Relaxed structures from a DFT study of a vacancy of Ga next to a vacancy of N in GaN (P63mc)

They can include metastable forms, forms that only their symmetry keeps from distorting, and reference structures, such as a clean host or a free molecule. Many lattices were held, and may come from another functional. Learned potentials proposed many of the starting structures, and made any amorphous part.

A supercell with the defect (77 Ga and 77 N atoms, charge +3, net moment 3 μB), relaxed in HSE06:
154
Lattice="11.1438 -2.7574 5.1846 -1.592 -8.2721 10.3692 6.3679 -5.5148 -10.3692" pbc="T T T"
N 7.962 -6.433 -8.399
Ga 6.359 -7.357 -7.788
N 6.357 -7.36 -5.83
N 9.566 -7.364 -5.829
N 12.741 -7.352 -5.817
N 4.765 -4.599 -5.832
Ga 7.96 -6.484 -5.254
Ga 6.369 -9.198 -5.199
Ga 4.763 -6.437 -5.203
Ga 11.151 -6.432 -5.194
N 6.369 -9.2 -3.247
N 9.548 -9.2 -3.242
N 12.731 -9.189 -3.228
N 15.914 -9.194 -3.229
N 7.959 -6.46 -3.232
N 4.769 -6.428 -3.248
N 11.147 -6.428 -3.243
N 3.184 -3.672 -3.23
N 6.35 -3.666 -3.234
Ga 7.96 -4.598 -3.076
Ga 6.348 -7.365 -2.65
Ga 4.777 -10.105 -2.591
Ga 7.958 -10.114 -2.598
Ga 11.143 -10.113 -2.595
Ga 14.321 -10.112 -2.595
Ga 9.569 -7.367 -2.646
Ga 12.74 -7.354 -2.595
Ga 15.911 -7.357 -2.603
Ga 4.759 -4.606 -2.616
N 6.156 -7.469 -0.721
N 9.76 -7.47 -0.718
N 4.763 -4.599 -0.652
N 6.367 -12.869 -0.633
N 4.772 -10.12 -0.637
N 7.958 -10.116 -0.639
N 11.15 -10.117 -0.642
N 14.321 -10.11 -0.644
N 3.174 -7.349 -0.644
N 12.741 -7.349 -0.639
N 11.156 -4.598 -0.648
N 3.183 -1.836 -0.634
Ga 4.778 -11.954 0.014
Ga 7.953 -11.952 0.007
Ga 11.153 -11.95 -0.001
Ga 14.324 -11.941 0
Ga 3.184 -9.191 -0.002
Ga 6.374 -9.244 0.022
Ga 9.547 -9.249 0.022
Ga 12.736 -9.193 -0.003
Ga 4.726 -6.419 0.034
Ga 11.188 -6.417 0.036
Ga 14.33 -6.433 -0.002
Ga 3.115 -3.668 0.003
Ga 1.587 -0.91 0.015
Ga 6.029 -3.482 0.13
N 9.556 -14.708 1.947
N 11.148 -11.951 1.949
N 12.734 -9.191 1.95
N 3.189 -3.681 1.948
N 4.778 -11.953 1.971
N 7.958 -11.949 1.967
N 14.332 -11.947 1.952
N 3.185 -9.188 1.951
N 6.368 -9.198 1.957
N 9.553 -9.2 1.957
N 1.587 -6.434 1.951
N 4.766 -6.431 1.962
N 11.149 -6.427 1.964
N 6.36 -3.667 1.96
N 9.562 -3.666 1.965
N 7.958 -6.433 2.201
Ga 6.368 -12.868 2.599
Ga 9.56 -12.862 2.584
Ga 12.741 -12.853 2.597
Ga 4.767 -10.111 2.586
Ga 7.961 -10.108 2.597
Ga 11.152 -10.119 2.593
Ga 14.323 -10.112 2.585
Ga 3.165 -7.359 2.598
Ga 6.316 -7.385 2.608
Ga 9.599 -7.387 2.606
Ga 12.745 -7.364 2.59
Ga 1.584 -4.6 2.591
Ga 4.75 -4.615 2.63
Ga 7.96 -4.551 2.606
Ga 11.171 -4.611 2.635
Ga 3.188 -1.842 2.586
Ga 6.373 -1.797 2.624
N 9.568 -12.87 4.538
N 12.741 -12.867 4.546
N 1.607 -10.114 4.541
N 4.777 -10.098 4.543
N 7.963 -10.097 4.547
N 11.14 -10.113 4.544
N 12.72 -7.359 4.54
N 3.181 -7.349 4.547
N 1.592 -4.597 4.539
N 7.959 -4.582 4.541
N 14.329 -15.623 4.56
N 6.371 -12.869 4.602
N 6.36 -7.355 4.554
N 9.553 -7.353 4.552
N 4.781 -4.598 4.556
N 11.144 -4.593 4.563
Ga 4.735 -11.926 5.124
Ga 8.006 -11.926 5.127
Ga 12.737 -14.698 5.195
Ga 11.157 -11.947 5.183
Ga 3.189 -9.18 5.184
Ga 6.369 -9.189 5.186
Ga 9.559 -9.189 5.188
Ga 12.721 -9.197 5.186
Ga 1.596 -6.428 5.186
Ga 4.77 -6.436 5.196
Ga 7.955 -6.431 5.18
Ga 11.135 -6.434 5.194
Ga 3.183 -3.691 5.18
Ga 6.364 -3.672 5.197
Ga 9.551 -3.672 5.197
N 12.733 -14.704 7.14
N 7.979 -11.94 7.137
N 11.145 -11.947 7.139
N 3.182 -9.19 7.141
N 6.367 -9.193 7.142
N 9.55 -9.192 7.141
N 1.587 -6.435 7.138
N 4.774 -6.436 7.142
N 7.956 -6.432 7.129
N 11.143 -6.436 7.137
Ga 9.573 -12.876 7.755
Ga 12.741 -12.868 7.768
Ga 1.593 -10.108 7.778
Ga 4.775 -10.089 7.758
Ga 7.961 -10.091 7.759
Ga 11.144 -10.108 7.773
Ga 0.003 -7.349 7.784
Ga 3.181 -7.344 7.771
Ga 6.368 -7.345 7.774
Ga 9.546 -7.346 7.765
N 4.783 -10.098 9.721
N 7.952 -10.101 9.722
N 11.14 -10.109 9.731
N 6.371 -7.36 9.728
N 3.183 -7.337 9.727
N 9.546 -7.34 9.718
Ga 11.212 -11.935 10.374
Ga 6.37 -9.17 10.392
Ga 3.149 -9.139 10.37
Ga 9.587 -9.138 10.372
Ga 8.299 -11.754 10.503
N 11.139 -11.949 12.322
N 6.371 -9.189 12.33
N 9.551 -9.192 12.319
Ga 7.962 -10.067 13
